Relaxed surfaces of La3V2N6 (I4/mmm)

Miller indices refer to the conventional cell with roughly a = 3.9 Å, c = 20.2 Å. A slab's termination, or an adsorbate's site, needn't be the most stable one. Unless it was free, the lattice is the bulk crystal's, which may come from another functional.

A (001) slab (6 La, 12 N and 4 V atoms), relaxed in r2SCAN:
22
Lattice="3.8983 0 0 0 3.8983 0 0 0 33.3754" pbc="T T F"
N 0 0 7.836
La 1.949 1.949 8.17
V 0 0 9.581
N 1.949 0 9.912
N 0 1.949 9.912
La 1.949 1.949 11.702
N 1.949 0 13.419
N 0 1.949 13.419
V 0 0 13.754
La 1.949 1.949 15.242
N 0 0 15.545
N 1.949 1.949 17.83
La 0 0 18.133
V 1.949 1.949 19.621
N 1.949 0 19.956
N 0 1.949 19.956
La 0 0 21.674
N 1.949 0 23.464
N 0 1.949 23.464
V 1.949 1.949 23.794
La 0 0 25.205
N 1.949 1.949 25.54

A (215) slab (21 La, 42 N and 14 V atoms), relaxed in r2SCAN:
77
Lattice="8.7169 0 0 -4.3584 10.9182 0 0 0 28.3699" pbc="T T F"
V -0.418 10.814 8.176
N 2.275 0.661 8.298
N 0.026 9.179 8.768
N 5.099 0.926 9.013
La 2.452 9.82 9.261
La 3.33 2.832 9.384
V 0.885 0.559 9.574
N 1.474 4.8 9.559
La 0.051 6.897 9.552
N 7.878 1.155 9.725
N 2.464 7.475 10.282
N -3.574 9.834 10.3
N 4.066 4.965 10.452
V 2.481 5.671 10.726
N 1.695 1.598 10.798
La -0.081 3.44 10.947
V 5.994 1.303 10.956
N -1.685 5.639 10.993
La -0.944 10.347 10.979
La 5.076 7.396 11.074
N 4.324 1.86 11.463
N 1.704 10.513 11.554
N 0.821 5.806 12.016
N -0.802 8.119 11.951
N 6.904 2.212 12.26
V -0.905 6.361 12.419
La 8.639 0.175 12.47
La 5.183 4.191 12.528
V 2.513 1.986 12.673
La 1.729 8.137 12.701
N 3.491 6.216 12.804
N 0.819 2.587 13.148
N 2.564 0.285 13.321
N 6.103 6.481 13.544
N 4.391 8.788 13.506
N 3.468 2.931 13.862
La 5.206 0.94 14.045
V 4.384 7.055 14.087
La 1.743 4.872 14.185
V -0.898 2.688 14.283
La -1.719 8.803 14.325
N 0.019 6.812 14.508
N 6.101 3.262 14.825
N 7.813 0.955 14.864
N 0.923 9.459 15.049
N 2.668 7.156 15.222
N -0.004 3.527 15.566
La 1.757 1.606 15.668
V 0.974 7.757 15.697
La -1.697 5.553 15.842
La 3.564 9.568 15.9
V 4.391 3.382 15.951
N 5.3 7.531 16.11
N 4.288 1.624 16.419
N 2.666 3.937 16.354
N -2.575 10.148 16.816
N -0.838 7.883 16.907
La 7.127 2.347 17.296
N 5.172 4.105 17.377
La 3.567 6.303 17.423
V -2.507 8.44 17.414
La 0.072 10.314 17.391
V 1.006 4.072 17.644
N 1.792 8.145 17.572
N -0.579 4.778 17.918
N 1.022 2.268 18.088
N 2.703 10.827 18.07
N 4.325 8.588 18.645
La 3.436 2.846 18.818
N 2.013 4.943 18.811
V 2.601 9.184 18.796
La 0.156 6.911 18.986
La -3.324 10.842 19.109
N -1.612 8.817 19.357
N 3.461 0.564 19.602
N 1.212 9.082 20.072
V -0.454 9.848 20.194

A (114) slab (15 La, 30 N and 10 V atoms), relaxed in r2SCAN:
55
Lattice="5.513 0 0 2.7565 11.4283 0 0 0 28.1261" pbc="T T F"
V 5.513 10.409 8.077
La 5.513 0.429 8.664
N 2.757 0.659 8.69
N 4.08 9.586 8.677
N 6.946 9.586 8.677
La 5.513 7.276 9.243
N 5.513 2.564 9.832
La 2.757 3.05 9.783
N 1.319 5.228 9.77
N 4.194 5.228 9.77
V 2.757 9.153 10.223
V 5.513 4.306 10.461
La 5.513 10.565 11.037
N 2.757 10.788 10.998
N 4.142 8.264 11.071
N 6.884 8.264 11.071
La 2.757 6.065 11.607
N 1.391 3.833 12.121
N 4.122 3.833 12.121
N 2.757 1.331 12.241
La 5.513 1.653 12.268
V 5.513 7.854 12.706
V 2.757 3.004 12.965
La 2.757 9.219 13.406
N 5.513 9.527 13.426
N 4.146 7.031 13.573
N 6.88 7.031 13.573
La 5.513 4.779 14.063
N 1.367 2.528 14.553
N 4.146 2.528 14.553
N 5.513 0.032 14.7
La 2.757 0.34 14.72
V 2.757 6.555 15.162
V 5.513 1.705 15.42
La 5.513 7.906 15.858
N 2.757 8.228 15.886
N 1.391 5.726 16.005
N 4.122 5.726 16.005
La 2.757 3.494 16.519
N 1.371 1.295 17.055
N 4.142 1.295 17.055
N 5.513 10.199 17.128
La 2.757 10.422 17.089
V 5.513 5.252 17.665
V 2.757 0.406 17.904
La 2.757 6.509 18.343
N 5.513 6.995 18.294
N 1.319 4.331 18.357
N 4.194 4.331 18.357
La 5.513 2.283 18.883
N 2.757 8.9 19.436
N 4.19 11.401 19.449
N 6.836 11.401 19.449
La 5.513 9.13 19.463
V 2.757 10.578 20.049

A (316) slab (27 La, 54 N and 18 V atoms), relaxed in r2SCAN:
99
Lattice="11.756 0 0 5.1707 11.1907 0 0 0 25.766" pbc="T T F"
V 3.723 5.916 7.785
N 14.975 7.535 7.937
N 7.349 2.765 7.962
La 14.054 9.777 8.066
N 2.325 4.774 8.173
La 9.58 7.813 8.246
N 11.814 8.638 8.371
N 5.309 10.404 8.394
La 2.331 0.195 8.529
N 5.148 5.775 8.825
N 9.748 0.953 8.898
V 8.048 1.61 8.985
N 12.367 1.882 9.1
V 1.827 3.321 9.163
N 7.109 0.038 9.291
La 7.28 4.676 9.293
N 9.962 5.645 9.29
La 12.534 6.478 9.32
N 9.538 10.194 9.256
V 11.336 0.437 9.543
La 5.38 8.214 9.462
N 3.241 2.424 9.766
V 11.197 9.758 9.76
N 7.84 7.289 10.235
N 14.855 9.323 10.253
La 5.424 1.551 10.538
La 10.469 3.355 10.535
N 7.986 2.469 10.588
N 12.908 4.187 10.582
N 10.551 7.92 10.584
La 3.774 5.034 10.8
N 6.601 10.645 10.818
V 9.32 6.5 10.855
N 13.55 6.682 11.525
V 14.71 8.115 11.535
La 8.624 9.529 11.518
N 5.884 4.08 11.607
La 8.554 0.084 11.682
N 10.916 1.034 11.668
N 8.687 4.829 11.703
N 11.186 10.389 11.696
La 1.698 1.783 11.787
N 4.616 7.394 11.825
V 7.433 3.393 12.246
V 12.844 4.891 12.497
N 3.969 0.899 12.702
N 9.258 7.212 12.836
La 5.08 9.987 12.846
N 6.755 1.625 12.896
N 11.586 3.48 12.87
La 6.676 6.309 12.92
La 11.756 8.148 12.883
N 14.254 9.084 12.93
N 2.616 4.206 13.064
V 5.497 0.214 13.269
V 10.908 1.712 13.52
N 7.14 8.902 13.941
La 4.887 3.322 13.979
N 9.654 0.277 14.063
N 7.425 4.071 14.098
La 9.787 5.021 14.083
N 12.327 5.906 14.07
N 0.702 1.025 14.159
La 3.132 6.767 14.248
V 8.802 8.181 14.231
N 9.962 9.614 14.241
N 5.155 5.651 14.948
V 14.192 9.796 14.911
La 2.811 0.071 14.966
N 5.433 0.918 15.184
La 7.872 1.75 15.231
N 10.355 2.636 15.178
La 12.917 3.554 15.228
N 12.961 8.376 15.182
N 8.657 6.973 15.513
N 15.672 9.007 15.531
N 3.345 2.682 16
V 12.315 6.538 16.006
V 7.005 4.668 16.223
La 6.376 8.082 16.304
La 10.978 9.818 16.446
La 11.061 0.429 16.473
N 11.233 5.067 16.475
N 13.974 6.102 16.51
N 13.55 10.651 16.476
V 4.758 1.784 16.603
N 5.974 3.223 16.666
V 10.293 3.495 16.781
N 8.593 4.152 16.868
N 6.608 10.521 16.941
La 4.254 4.91 17.237
N 6.447 5.891 17.372
N 11.698 7.658 17.395
La 13.932 8.483 17.52
N 4.26 0.331 17.593
La 9.459 6.519 17.7
N 10.992 2.34 17.804
N 8.537 8.761 17.829
V 8.033 10.38 17.981

A (312) slab (27 La, 54 N and 18 V atoms), relaxed in r2SCAN:
99
Lattice="10.3832 0 0 -2.9272 11.975 0 0 0 26.3722" pbc="T T F"
N 6.795 2.854 7.387
La 5.051 7.505 7.921
N 6.338 9.341 7.928
N -0.598 2.834 8.042
N -0.442 10.466 8.002
V 8.066 2.025 8.165
La -1.839 8.487 8.194
N 7.91 0.157 8.405
N 2.676 3.546 8.724
V 1.096 2.641 8.761
La 1.441 9.243 8.838
V 5.313 10.424 8.896
La 5.389 3.592 9.021
N 7.068 6.687 8.995
N 3.829 9.332 8.98
N 0.079 6.964 9.115
N 1.462 0.946 9.223
La 8.947 4.76 9.502
V -0.708 11.225 9.519
N 7.604 2.476 9.868
La 2.039 5.463 10.013
N 4.494 6.196 10.043
N 0.97 11.42 10.135
N -0.981 9.226 10.311
La 6.237 0.231 10.371
N 0.582 3.376 10.417
V 6.228 6.326 10.554
La 9.677 0.985 10.735
N 5.675 10.575 10.676
V -0.141 7.538 10.873
N 6.875 4.747 11.027
La 2.769 1.916 11.222
N 1.55 8.067 11.255
N 5.177 2.442 11.396
La 4.057 8.639 11.49
N -0.187 5.732 11.598
N -1.538 11.671 11.637
V 6.939 2.888 11.762
La 7.544 9.483 11.981
N 6.219 7.277 12.137
V 0.487 3.893 12.241
N 7.684 1.137 12.26
La 0.584 10.278 12.362
N 2.242 4.399 12.522
N 3.052 10.825 12.6
N 0.532 2.026 12.83
La 4.693 4.931 12.855
N -0.89 8.088 12.905
V 4.766 11.333 13.079
La 8.188 5.809 13.186
V 1.227 0.284 13.293
N 6.883 3.529 13.468
La 1.299 6.686 13.517
N 5.46 9.591 13.542
N 2.94 0.792 13.772
N 3.75 7.218 13.85
La 5.408 1.339 14.01
V 5.505 7.725 14.132
N -1.692 10.48 14.112
N -0.227 4.34 14.236
La 8.832 2.134 14.391
V -0.947 8.729 14.61
N 4.603 11.922 14.735
N 6.179 5.885 14.774
La 1.935 2.978 14.882
N 0.815 9.175 14.976
N 4.442 3.55 15.117
La 3.224 9.701 15.15
N -0.883 6.87 15.346
V 6.133 4.079 15.499
La 6.698 10.632 15.637
N 0.317 1.042 15.696
V -0.235 5.291 15.818
N 5.41 8.242 15.956
La -0.244 11.386 16.001
N 6.973 2.391 16.061
N 5.023 0.197 16.237
N 1.499 5.421 16.329
La 3.953 6.154 16.359
N -1.612 9.142 16.504
V 6.7 0.392 16.853
La 7.429 6.857 16.87
N 4.531 10.671 17.15
N 5.913 4.654 17.257
N 2.163 2.285 17.392
N -1.075 4.93 17.378
La 0.604 8.025 17.351
V 0.679 1.193 17.476
La 4.552 2.374 17.534
N 3.316 8.071 17.648
V 4.896 8.976 17.611
N -1.918 11.46 17.967
La 7.831 3.13 18.178
V -2.074 9.592 18.208
N 6.59 8.783 18.33
N 6.434 1.152 18.37
N -0.345 2.276 18.444
La 0.942 4.112 18.451
N -0.802 8.763 18.985

A (101) slab (9 La, 18 N and 6 V atoms), relaxed in r2SCAN:
33
Lattice="3.8983 0 0 -1.9492 10.1986 0 0 0 26.4518" pbc="T T F"
N 0 2.1 7.742
V 1.949 2.487 8.053
N 1.949 4.151 8.565
La 1.949 6.716 8.824
N 0 8.287 8.995
La 0 0.071 9.352
N 1.949 1.635 9.66
La 0 3.56 10.128
N 0 6.014 10.664
V 0 7.802 10.905
N 1.949 8.108 10.952
N 0 1.284 11.579
V 1.949 1.619 11.736
N 1.949 3.384 12.051
La 1.949 5.966 12.552
N 0 7.761 12.924
La 1.949 9.454 13.226
N 1.949 0.948 13.528
La 0 2.743 13.9
N 0 5.324 14.401
V 0 7.089 14.716
N 1.949 7.425 14.873
N 0 0.6 15.499
V 1.949 0.907 15.547
N 1.949 2.694 15.788
La 1.949 5.149 16.324
N 0 7.074 16.791
La 1.949 8.638 17.1
N 1.949 0.421 17.457
La 0 1.992 17.627
N 0 4.557 17.887
V 0 6.222 18.399
N 1.949 6.609 18.71

A (103) slab (12 La, 24 N and 8 V atoms), relaxed in r2SCAN:
44
Lattice="3.8983 0 0 -1.9492 11.5933 0 0 0 28.8886" pbc="T T F"
La 0 3.194 8
N 0 0.696 8.091
V 1.949 0.708 8.624
N 0 8.16 8.625
La 1.949 9.428 9.219
N 1.949 2.458 9.272
N 0 5.131 9.273
V 0 6.901 9.79
N 0 11.272 9.997
N 1.949 7.126 10.285
La 1.949 4.636 10.841
La 0 1.092 11.196
N 1.949 10.175 11.701
N 0 6.106 12.047
V 0 10.364 12.116
N 0 3.262 12.537
La 1.949 7.638 12.714
N 1.949 0.432 12.878
V 0 4.903 13.339
N 0 9.25 13.49
N 1.949 5.079 13.682
La 1.949 2.602 14.263
La 1.949 10.754 14.626
N 1.949 8.276 15.206
N 0 4.106 15.399
V 0 8.453 15.549
N 0 1.33 16.011
La 1.949 5.718 16.174
N 0 10.094 16.352
V 0 2.991 16.772
N 0 7.25 16.841
N 1.949 3.181 17.188
La 1.949 0.67 17.693
La 1.949 8.719 18.047
N 1.949 6.229 18.603
N 0 2.083 18.891
V 0 6.455 19.098
N 0 8.224 19.616
N 1.949 10.898 19.616
La 1.949 3.927 19.67
V 0 1.055 20.265
N 0 5.196 20.264
N 1.949 1.066 20.798
La 0 10.162 20.889

A (115) slab (30 La, 60 N and 20 V atoms), relaxed in r2SCAN:
110
Lattice="5.513 0 0 2.7565 24.3065 0 0 0 28.0461" pbc="T T F"
V 5.513 9.837 8.061
N 1.434 8.956 8.573
N 4.079 8.956 8.573
La 2.757 11.206 8.805
N 5.513 11.438 8.849
La 2.757 2.634 8.88
La 5.513 6.604 8.883
N 5.513 2.014 8.978
N 1.343 4.548 9.191
N 4.171 4.548 9.191
V 2.757 20.997 9.193
N 4.192 20.14 9.737
N 6.835 20.14 9.737
V 5.513 3.531 9.82
La 5.513 22.372 9.895
N 2.757 22.596 9.959
V 2.757 8.357 10.06
La 2.757 17.848 10.123
N 2.757 13.163 10.237
La 5.513 13.662 10.221
N 4.079 15.796 10.453
N 6.947 15.796 10.453
N 1.37 7.384 10.814
N 4.143 7.384 10.814
La 5.513 0.611 11.049
La 5.513 9.665 11.019
N 2.757 9.89 11.012
N 2.757 0.284 11.123
La 2.757 5.179 11.132
V 2.757 14.816 11.057
N 1.4 2.844 11.333
N 4.113 2.844 11.333
V 5.513 19.605 11.279
V 2.757 1.889 12.036
N 4.131 18.68 12.053
N 6.895 18.68 12.053
N 5.513 21.218 12.137
La 2.757 20.942 12.177
V 5.513 6.792 12.38
La 5.513 16.436 12.383
N 5.513 11.698 12.459
La 2.757 12.006 12.549
N 4.146 14.196 12.653
N 6.881 14.196 12.653
N 1.364 5.876 13.156
N 4.149 5.876 13.156
La 2.757 8.068 13.23
N 5.513 8.369 13.284
La 5.513 3.533 13.36
V 5.513 13.267 13.381
N 1.377 1.257 13.591
N 4.136 1.257 13.591
N 2.757 23.057 13.567
La 5.513 23.397 13.577
V 2.757 18.11 13.688
V 5.513 0.375 14.358
N 4.133 17.228 14.455
N 6.893 17.228 14.455
La 5.513 19.394 14.469
N 2.757 19.734 14.479
V 2.757 5.218 14.665
La 2.757 14.952 14.686
N 2.757 10.116 14.762
La 5.513 10.417 14.816
N 4.12 12.609 14.89
N 6.906 12.609 14.89
N 1.389 4.289 15.393
N 4.124 4.289 15.393
La 5.513 6.479 15.497
N 2.757 6.787 15.587
La 2.757 2.049 15.663
V 2.757 11.692 15.667
N 5.513 21.574 15.909
La 2.757 21.849 15.869
V 5.513 16.596 16.01
N 4.131 24.111 15.993
N 6.895 24.111 15.993
N 4.157 15.641 16.713
N 6.869 15.641 16.713
V 5.513 23.186 16.767
La 5.513 13.306 16.914
N 5.513 18.201 16.923
V 5.513 3.669 16.989
N 5.513 8.595 17.034
La 2.757 8.82 17.027
La 2.757 17.874 16.997
N 1.386 11.101 17.232
N 4.127 11.101 17.232
N 1.323 2.689 17.593
N 4.19 2.689 17.593
La 2.757 4.823 17.825
N 5.513 5.321 17.809
La 5.513 0.636 17.923
V 5.513 10.127 17.987
N 2.757 20.195 18.087
V 2.757 14.953 18.226
La 5.513 20.419 18.151
N 4.192 22.651 18.309
N 6.835 22.651 18.309
N 4.099 13.937 18.855
N 6.927 13.937 18.855
V 2.757 21.795 18.853
N 2.757 16.471 19.068
N 2.757 7.047 19.197
La 5.513 7.279 19.241
La 2.757 11.881 19.163
La 5.513 15.851 19.166
N 1.322 9.529 19.473
N 4.191 9.529 19.473
V 2.757 8.648 19.985

A (211) slab (18 La, 36 N and 12 V atoms), relaxed in r2SCAN with the first 26 atoms held:
66
Lattice="8.7169 0 0 2.6151 10.0485 0 0 0 25.9093" pbc="T T F"
La 1.743 3.84 10.986
N 6.102 2.042 11.142
La 1.743 0.302 11.294
N 8.717 8.611 11.445
La 4.358 6.813 11.602
N 4.358 4.226 11.827
N 8.717 2.118 12.011
V 4.358 2.445 11.982
V 6.974 8.36 12.342
N 2.615 8.687 12.314
N 6.974 6.579 12.497
La 6.974 3.991 12.722
N 2.615 2.193 12.879
La 6.974 0.454 13.03
N 5.23 8.762 13.182
La 9.589 6.965 13.338
N 9.589 4.377 13.564
N 5.23 2.269 13.747
V 0.872 2.596 13.719
V 3.487 8.511 14.079
N 7.845 8.838 14.05
N 3.487 6.73 14.234
La 3.487 4.142 14.459
N 7.845 2.345 14.616
La 3.487 0.605 14.767
N 10.46 8.914 14.919
La 8.58 0.172 7.971
N 2.78 0.08 8.113
N 2.996 3.687 8.317
La 2.81 6.29 8.374
N 6.967 1.701 8.647
V 2.571 1.92 8.736
N 5.184 6.523 8.702
N 9.647 8.443 8.821
V 5.143 8.426 8.98
La 5.273 3.72 9.221
N 0.902 1.904 9.387
La 5.317 0.152 9.576
N 3.466 8.515 9.564
La 7.798 6.613 9.925
N 3.569 1.889 10.234
V 7.801 2.349 10.229
N 7.757 4.157 10.214
N 6.134 8.514 10.478
N 1.801 6.366 10.64
V 10.372 8.224 10.577
La 6.178 7.085 15.082
N 5.974 4.603 15.232
N 1.724 2.432 15.546
V 6.208 2.822 15.52
N 4.274 9.046 15.819
N 8.856 6.76 15.865
V 8.814 8.55 16.044
La 8.861 4.327 16.23
N 4.45 2.478 16.426
La 8.665 0.707 16.62
N 6.978 8.993 16.626
La 2.68 7.151 16.834
V 2.774 2.486 17.051
N 7.023 3.052 17.164
V 5.376 9.005 17.313
N 2.662 4.307 17.417
N 9.844 8.902 17.396
N 4.985 7.238 17.675
N 2.29 0.828 17.773
La 5.16 4.509 17.773

A (110) slab (12 La, 24 N and 8 V atoms), relaxed in r2SCAN:
44
Lattice="5.513 0 0 -2.7565 10.0106 0 0 0 26.6661" pbc="T T F"
N 1.353 1.9 7.958
N 1.404 8.111 7.958
La 0 0 8.618
La -0.121 3.606 9.205
La 2.878 6.404 9.205
V 2.441 2.217 9.265
V 0.316 7.794 9.265
N 2.76 3.998 9.457
N -0.004 6.012 9.457
N 4.006 1.464 9.738
N -1.249 8.547 9.738
N 1.327 1.798 10.707
N 1.43 8.213 10.707
La 2.757 0 11.706
La 2.787 3.699 11.949
La -0.03 6.311 11.949
N -0.088 3.825 11.985
N 2.844 6.186 11.985
V 0.12 2.015 12.112
V 2.637 7.995 12.112
N 4.008 1.71 13.161
N -1.251 8.3 13.161
N 1.251 1.71 13.505
N 1.505 8.3 13.505
V 2.876 2.015 14.554
V -0.12 7.995 14.554
La 0.03 3.699 14.717
N 2.669 3.825 14.681
N 0.088 6.186 14.681
La 2.726 6.311 14.717
La 0 0 14.96
N 4.083 1.798 15.96
N -1.327 8.213 15.96
N 1.249 1.464 16.928
N 1.507 8.547 16.928
N 0.004 3.998 17.209
N 2.753 6.012 17.209
V -0.316 2.217 17.401
V 3.072 7.794 17.401
La 2.635 3.606 17.461
La 0.121 6.404 17.461
La 2.757 0 18.048
N 4.109 1.9 18.708
N -1.353 8.111 18.708

A (310) slab (27 La, 54 N and 18 V atoms), relaxed in r2SCAN with the first 37 atoms held:
99
Lattice="11.756 0 0 5.2926 10.4973 0 0 0 26.7348" pbc="T T F"
N 1.164 1.44 11.518
N 6.714 4.858 11.518
N 9.688 6.689 11.518
N 15.238 10.107 11.518
V 2.413 0.038 12.135
N 3.935 0.975 12.135
La 6.147 2.337 12.135
La 9.171 4.199 12.135
La 12.194 6.061 12.135
N 14.406 7.422 12.135
V 15.929 8.36 12.135
N 8.653 1.709 12.751
N 11.627 3.54 12.751
N 5.421 6.957 12.751
N 8.395 8.789 12.751
La 11.11 1.05 13.367
La 2.377 2.911 13.367
N 4.589 4.273 13.367
V 6.112 5.211 13.367
V 9.644 7.386 13.367
N 11.167 8.323 13.367
La 13.379 9.685 13.367
N 1.81 0.391 13.984
N 7.36 3.808 13.984
N 10.335 5.639 13.984
N 15.885 9.057 13.984
N 6.528 1.124 14.6
V 8.051 2.062 14.6
V 11.583 4.237 14.6
N 13.106 5.174 14.6
La 3.562 6.536 14.6
La 6.585 8.398 14.6
La 9.609 10.26 14.6
N 9.299 0.659 15.217
N 12.274 2.49 15.217
N 6.068 5.908 15.217
N 9.042 7.739 15.217
N 7.141 3.308 7.911
N 6.358 8.77 8.106
N 4.004 0.182 8.307
N 15.175 6.898 8.329
La 9.542 2.901 8.361
La 6.355 1.181 8.461
La 12.792 5.115 8.643
V 5.137 7.317 8.618
V 8.095 9.284 8.616
N 9.232 0.578 9.048
N 10.431 5.047 9.004
N 5.982 5.801 9.065
N 9.089 7.866 9.063
N 11.974 2.624 9.186
V 6.644 4.035 9.417
La 11.669 0.002 9.653
La 3.055 1.818 9.71
V 10.237 6.617 9.719
La 14.058 8.558 9.682
N 5.231 2.971 9.797
N 11.969 7.151 9.785
N 8.133 2.788 10.284
N 4.782 8.057 10.286
N 7.656 9.889 10.286
V 8.642 1.021 10.805
N 13.623 4.273 10.764
N 7.062 0.126 10.85
V 12.265 2.997 10.936
La 4.212 5.435 10.902
La 7.227 7.264 10.962
La 10.251 9.295 10.989
La 5.505 3.302 15.746
La 8.529 5.332 15.773
La 11.544 7.162 15.833
V 15.246 9.6 15.799
V 1.821 1.079 15.93
N 3.401 1.974 15.884
N 13.889 8.323 15.971
N 8.099 2.708 16.449
N 10.974 4.54 16.449
N 7.623 9.809 16.451
N 3.787 5.446 16.949
N 10.525 9.626 16.938
La 7.408 0.281 17.025
V 5.519 5.98 17.016
La 10.551 2.098 17.082
La 13.454 4.039 17.053
V 9.112 8.562 17.317
N 15.538 9.973 17.549
N 1.231 1.521 17.687
N 6.667 4.731 17.672
N 9.774 6.796 17.67
N 5.325 7.55 17.731
V 7.661 3.313 18.119
V 10.619 5.28 18.117
La 14.72 7.482 18.092
La 4.109 0.918 18.273
N 6.459 1.918 18.428
N 12.337 5.699 18.405
La 6.214 9.696 18.374
N 9.398 3.827 18.629
N 8.615 9.288 18.824

A (305) slab (27 La, 54 N and 18 V atoms), relaxed in r2SCAN:
99
Lattice="3.8983 0 0 -1.9492 31.5735 0 0 0 28.1578" pbc="T T F"
N 0 2.399 7.688
V 1.949 2.74 8.047
La 1.949 28.452 8.129
N 0 29.83 8.357
N 1.949 4.318 8.778
La 0 0.206 9.042
N 1.949 12.443 8.996
La 1.949 6.798 9.36
V 0 12.785 9.358
N 1.949 1.687 9.537
N 0 8.332 9.735
N 0 27.382 9.795
N 0 14.368 10.082
La 0 3.515 10.257
La 1.949 10.227 10.339
N 0 22.43 10.271
V 0 29.033 10.329
N 1.949 29.407 10.325
V 1.949 22.776 10.631
La 0 16.85 10.679
N 0 11.739 10.847
N 0 5.86 11.096
N 1.949 18.381 11.051
N 1.949 24.363 11.327
N 0 1.059 11.396
V 1.949 1.374 11.595
V 0 7.598 11.568
La 1.949 13.57 11.562
La 1.949 26.871 11.588
N 1.949 7.895 11.652
La 0 20.265 11.673
N 1.949 3.083 12.137
N 1.949 21.79 12.148
N 0 28.734 12.243
N 1.949 15.92 12.421
N 1.949 11.137 12.706
La 0 23.642 12.797
La 1.949 30.384 12.767
V 0 11.446 12.902
V 1.949 17.664 12.886
La 1.949 5.564 12.965
N 0 17.961 12.973
N 1.949 0.464 13.275
N 0 13.153 13.444
N 0 26.142 13.441
N 0 7.289 13.561
La 0 2.203 13.882
V 0 27.859 13.924
N 0 21.245 14.019
La 1.949 8.92 14.079
N 1.949 28.169 14.139
V 1.949 21.554 14.234
La 0 15.637 14.276
N 0 10.551 14.597
N 0 4.687 14.714
N 1.949 23.272 14.717
N 1.949 17.377 14.883
La 1.949 12.276 15.193
N 1.949 31.453 15.185
V 1.949 0.176 15.272
V 0 6.394 15.255
La 0 19.029 15.391
La 1.949 25.772 15.361
N 1.949 6.704 15.452
N 1.949 1.92 15.737
N 1.949 20.68 15.915
N 1.949 14.757 16.021
N 0 27.624 16.01
N 1.949 9.945 16.506
La 1.949 29.148 16.485
La 1.949 4.27 16.596
V 0 10.242 16.59
V 1.949 16.466 16.563
La 0 22.542 16.57
N 0 16.781 16.761
N 0 25.051 16.831
N 0 11.98 17.061
N 0 31.033 17.107
N 0 6.102 17.311
La 0 0.991 17.479
V 0 26.638 17.527
La 1.949 7.613 17.819
N 0 20.007 17.832
V 1.949 20.38 17.829
La 0 14.325 17.901
N 1.949 26.983 17.887
N 0 3.472 18.075
N 0 9.509 18.423
N 1.949 22.032 18.363
N 1.949 16.153 18.621
V 0 5.055 18.8
La 1.949 11.042 18.798
La 0 17.635 19.116
N 1.949 5.397 19.162
N 1.949 13.522 19.38
N 1.949 19.584 19.8
La 0 20.962 20.029
V 1.949 15.1 20.11
N 0 15.441 20.47
